Relaxed surfaces of KLiCu2Si4O12 (C2/m)

Miller indices refer to the conventional cell with roughly a = 5.3 Å, b = 8.8 Å, c = 9.9 Å, beta = 96.5°. A slab's termination, or an adsorbate's site, needn't be the most stable one. Unless it was free, the lattice is the bulk crystal's, which may come from another functional.

A (311) slab (14 Cu, 7 K, 7 Li, 84 O and 28 Si atoms), relaxed in r2SCAN+U with the first 50 atoms held:
140
Lattice="11.5235 0 0 5.8306 12.1073 0 0 0 26.8751" pbc="T T F"
O 5.97 9.356 11.403
O 3.132 3.232 11.472
Si 13.994 11.505 11.621
O 4.409 0.883 11.672
Li 6.191 1.885 11.745
K 14.868 7.939 11.745
O 7.973 2.888 11.817
Si 4.219 4.373 11.868
O 9.25 0.539 12.018
O 12.242 6.522 12.087
O 1.796 1.181 12.241
Si 9.323 2.15 12.208
O 5.627 3.775 12.289
Cu 7.335 4.6 12.324
O 8.922 5.476 12.278
O 6.805 6.234 12.904
Cu 8.392 7.11 12.859
O 10.099 7.935 12.893
O 13.93 10.529 12.941
Si 6.403 9.56 12.974
O 3.484 5.188 13.096
O 6.476 11.172 13.165
Si 11.508 7.337 13.314
K 12.382 3.771 13.438
O 7.754 8.822 13.365
Li 9.536 9.825 13.438
O 11.317 10.827 13.51
Si 1.732 0.205 13.561
O 12.595 8.478 13.711
O 9.756 2.354 13.78
O 5.141 9.12 13.934
Si 12.668 10.09 13.901
Cu 4.849 0.432 14.016
O 6.435 1.308 13.971
O 8.972 11.714 13.982
O 4.319 2.066 14.597
Cu 5.906 2.941 14.551
O 7.613 3.767 14.586
O 11.444 6.361 14.634
Si 3.917 5.391 14.667
O 0.998 1.02 14.788
O 3.99 7.003 14.857
Si 9.022 3.169 15.007
O 5.268 4.654 15.058
Li 7.049 5.656 15.13
K 15.727 11.71 15.13
O 8.831 6.659 15.203
Si 5.077 8.144 15.254
O 10.109 4.309 15.403
O 13.101 10.293 15.472
O 9.012 9.263 7.321
Li 11.387 10.675 7.474
O 8.072 11.742 7.711
O 15.627 11.166 7.924
O 11.426 8.672 7.957
O 4.806 0.45 8.137
O 4.849 5.337 8.093
Cu 9.781 7.863 8.202
O 8.285 7.03 8.309
Si 8.187 10.208 8.312
O 12.955 11.459 8.279
K 2.517 4.021 8.415
O 13.9 9.15 8.622
Cu 6.519 1.038 8.696
Si 14.354 10.727 8.721
Si 3.38 0.205 8.774
O 11.525 2.63 8.777
O 8.132 1.742 9.018
O 6.831 9.668 8.973
Si 12.491 8.616 9.156
O 6.004 2.639 9.304
Cu 7.62 3.42 9.4
O 9.334 4.154 9.455
Si 5.481 5.762 9.479
K 11.347 0.193 9.575
O 9.199 10.816 9.583
O 2.709 1.348 9.712
O 12.919 7.118 9.695
O 5.685 7.378 9.742
Si 10.751 3.476 9.856
O 6.918 5.08 9.863
Li 8.654 5.943 9.952
O 10.396 6.914 9.969
Si 6.699 8.546 10.162
O 11.822 4.705 10.268
O 14.64 10.728 10.371
Si 11.798 6.276 10.519
O 11.711 9.422 10.477
O 4.329 5.418 10.643
O 8.16 8.098 10.69
Cu 9.964 8.687 10.704
Cu 11.071 11.22 11.013
O 6.793 0.105 11.206
Si 3.058 1.628 11.295
O 10.581 2.671 11.305
O 2.659 4.871 15.57
Si 10.183 5.914 15.581
O 6.447 7.437 15.669
Cu 8 8.429 15.862
O 8.912 2.124 16.232
Cu 9.107 10.962 16.171
O 10.911 11.551 16.185
Si 1.442 1.266 16.357
O 7.36 10.227 16.398
O 4.431 8.921 16.504
O 1.418 2.837 16.607
Si 12.372 11.103 16.713
O 2.844 0.628 16.906
Li 4.587 1.599 16.923
O 6.322 2.462 17.012
Si 2.49 4.066 17.02
O 7.555 0.164 17.133
O 0.322 0.424 17.18
O 10.531 6.194 17.163
K 13.417 7.348 17.3
O 9.872 8.833 17.292
Si 7.76 1.78 17.396
O 3.907 3.388 17.42
Cu 5.62 4.121 17.475
O 7.236 4.903 17.571
Si 6.58 11.033 17.719
O 5.108 5.8 17.857
O 12.24 9.981 17.902
O 13.239 4.912 18.098
Si 9.86 7.337 18.101
Cu 6.722 6.504 18.179
Si 4.717 8.922 18.155
O 5.171 10.499 18.253
K 10.723 3.521 18.46
O 4.955 0.512 18.566
O 6.116 8.19 18.596
Si 10.884 9.441 18.563
O 8.434 7.092 18.738
Cu 9.29 11.786 18.673
O 8.391 2.205 18.782
O 7.645 10.977 18.918
O 14.967 8.483 18.951
O 10.999 7.907 19.164
Li 7.684 8.974 19.401
O 10.059 10.387 19.554

A (311) slab (14 Cu, 7 K, 7 Li, 84 O and 28 Si atoms), relaxed in r2SCAN+U with the first 50 atoms held:
140
Lattice="11.5235 0 0 5.8306 12.1073 0 0 0 26.8751" pbc="T T F"
O 5.97 9.356 11.403
O 3.132 3.232 11.472
Si 13.994 11.505 11.621
O 4.409 0.883 11.672
Li 6.191 1.885 11.745
K 14.868 7.939 11.745
O 7.973 2.888 11.817
Si 4.219 4.373 11.868
O 9.25 0.539 12.018
O 12.242 6.522 12.087
O 1.796 1.181 12.241
Si 9.323 2.15 12.208
O 5.627 3.775 12.289
Cu 7.335 4.6 12.324
O 8.922 5.476 12.278
O 6.805 6.234 12.904
Cu 8.392 7.11 12.859
O 10.099 7.935 12.893
O 13.93 10.529 12.941
Si 6.403 9.56 12.974
O 3.484 5.188 13.096
O 6.476 11.172 13.165
Si 11.508 7.337 13.314
K 12.382 3.771 13.438
O 7.754 8.822 13.365
Li 9.536 9.825 13.438
O 11.317 10.827 13.51
Si 1.732 0.205 13.561
O 12.595 8.478 13.711
O 9.756 2.354 13.78
O 5.141 9.12 13.934
Si 12.668 10.09 13.901
Cu 4.849 0.432 14.016
O 6.435 1.308 13.971
O 8.972 11.714 13.982
O 4.319 2.066 14.597
Cu 5.906 2.941 14.551
O 7.613 3.767 14.586
O 11.444 6.361 14.634
Si 3.917 5.391 14.667
O 0.998 1.02 14.788
O 3.99 7.003 14.857
Si 9.022 3.169 15.007
O 5.268 4.654 15.058
Li 7.049 5.656 15.13
K 15.727 11.71 15.13
O 8.831 6.659 15.203
Si 5.077 8.144 15.254
O 10.109 4.309 15.403
O 13.101 10.293 15.472
O 9.059 9.28 7.359
Li 11.392 10.663 7.478
O 8.087 11.749 7.716
O 15.644 11.166 7.932
O 11.451 8.646 7.963
O 4.818 0.462 8.129
O 4.865 5.341 8.093
Cu 9.8 7.904 8.3
Si 8.21 10.224 8.334
O 12.966 11.457 8.271
K 2.531 4.031 8.422
O 8.241 7.187 8.519
O 13.919 9.148 8.614
Cu 6.531 1.038 8.69
Si 14.363 10.726 8.719
Si 3.394 0.227 8.772
O 11.534 2.62 8.783
O 8.145 1.747 8.997
O 6.849 9.69 8.991
Si 12.516 8.615 9.168
O 6.016 2.635 9.309
Cu 7.63 3.418 9.403
O 9.348 4.154 9.447
Si 5.489 5.76 9.485
K 11.351 0.19 9.598
O 9.216 10.85 9.601
O 2.717 1.367 9.708
O 12.942 7.113 9.703
O 5.689 7.379 9.747
Si 10.76 3.474 9.857
O 6.921 5.074 9.875
Li 8.673 5.912 9.991
O 10.411 6.897 9.953
Si 6.706 8.547 10.159
O 11.839 4.696 10.274
O 14.645 10.731 10.37
Si 11.812 6.27 10.514
O 11.752 9.426 10.475
O 4.329 5.417 10.641
O 8.164 8.117 10.735
Cu 9.994 8.686 10.764
Cu 11.065 11.229 10.981
O 6.794 0.104 11.209
Si 3.059 1.63 11.295
O 10.582 2.671 11.306
O 2.658 4.871 15.569
Si 10.181 5.912 15.58
O 6.447 7.437 15.666
Cu 8.006 8.421 15.894
Cu 9.077 10.964 16.111
O 10.907 11.532 16.14
O 8.911 2.125 16.234
Si 1.429 1.272 16.362
O 7.319 10.223 16.4
O 4.426 8.918 16.505
O 1.401 2.846 16.601
Si 12.365 11.102 16.716
O 2.829 0.645 16.922
Li 4.567 1.63 16.884
O 6.32 2.468 17
Si 2.48 4.068 17.018
O 7.552 0.162 17.128
O 0.299 0.429 17.172
O 10.523 6.174 17.167
K 13.412 7.352 17.277
O 9.856 8.799 17.274
Si 7.751 1.781 17.39
O 3.893 3.388 17.428
Cu 5.61 4.124 17.472
O 7.225 4.907 17.566
Si 6.555 11.035 17.707
O 5.096 5.795 17.878
O 12.222 9.959 17.884
O 13.23 4.921 18.092
Si 9.847 7.315 18.103
Cu 6.709 6.504 18.185
Si 4.708 8.923 18.156
O 5.152 10.502 18.261
O 5 0.355 18.356
K 10.71 3.511 18.453
Si 10.861 9.425 18.541
O 6.105 8.192 18.604
Cu 9.271 11.745 18.575
O 8.423 7.08 18.746
O 8.375 2.201 18.782
O 14.95 8.483 18.944
O 7.62 11.003 18.913
O 10.984 7.9 19.159
Li 7.679 8.987 19.397
O 10.012 10.37 19.516

A (112) slab (8 Cu, 4 K, 4 Li, 48 O and 16 Si atoms), relaxed in r2SCAN+U with the first 33 atoms held:
80
Lattice="5.1401 0 0 -0.8573 14.0771 0 0 0 29.6632" pbc="T T F"
O 2.401 8.067 12.134
Cu 3.315 9.728 12.083
Si 1.531 13.551 12.091
Si -0.272 5.807 12.176
O -0.174 4.275 12.769
O 1.831 10.368 13.076
Li 0.75 8.636 13.2
O -0.33 6.903 13.323
O 1.674 12.997 13.63
Si 1.773 11.465 14.223
Si -0.03 3.72 14.308
Cu 3.326 7.543 14.316
O 4.24 9.205 14.265
O 1.253 2.693 14.385
O 3.83 2.738 14.501
O 2.449 5.966 14.489
K 0 0 14.832
O 1.834 8.111 15.174
O 0.453 11.339 15.162
Cu 0.956 6.534 15.347
O 3.03 11.384 15.278
Si 2.51 2.613 15.44
O 0.043 4.872 15.398
Si 4.313 10.357 15.355
O 2.608 1.08 16.033
O 4.613 7.174 16.341
Li 3.532 5.441 16.464
O 2.452 3.709 16.587
O 4.456 9.802 16.895
O 1.882 6.01 17.53
Si 4.555 8.27 17.487
Si 2.751 0.526 17.573
Cu 0.968 4.349 17.58
O 3.236 9.066 8.04
O 0.543 8.869 8.176
K 4.739 6.372 8.651
Si 4.47 9.808 8.828
O -0.608 11.346 8.775
Si 1.939 8.911 8.978
O 2.179 7.37 9.537
Li 3.159 12.36 9.578
O 4.063 13.977 9.726
O 1.958 10.078 10.065
O -0.56 9.315 10.525
O -0.086 2.357 10.681
Cu 0.51 10.853 10.941
Si 4.959 0.8 11.024
O 1.539 12.395 10.989
O 3.611 5.873 11.124
Si 2.323 6.882 11.085
O 1.029 5.927 11.228
K 2.422 3.003 11.6
O 3.594 0.541 11.943
O 4.258 11.292 12.028
O 1.017 0.359 12.098
O 0.515 13.741 17.602
O -0.001 2.802 17.653
O 3.114 13.496 17.789
O 3.244 8.126 18.414
K 1.886 10.832 18.397
O 0.709 8.253 18.466
Cu 3.714 3.302 18.649
Si 1.938 7.19 18.614
O 2.833 1.651 18.68
Si -0.657 13.455 18.688
O 4.765 4.694 19.27
O 2.256 3.948 19.616
O -0.086 12.267 19.62
O 0.248 0.585 19.824
Li 1.36 2.226 20.009
O 1.974 6.622 20.118
Si 2.199 5.147 20.733
Cu 0.78 13.707 20.683
O 2.518 13.301 20.818
Cu 3.906 0.955 20.876
Si 4.743 4.248 20.944
O 4.669 2.66 21.044
O 2.238 1.113 21.507
O 3.542 5.096 21.612
O 0.934 4.801 21.659
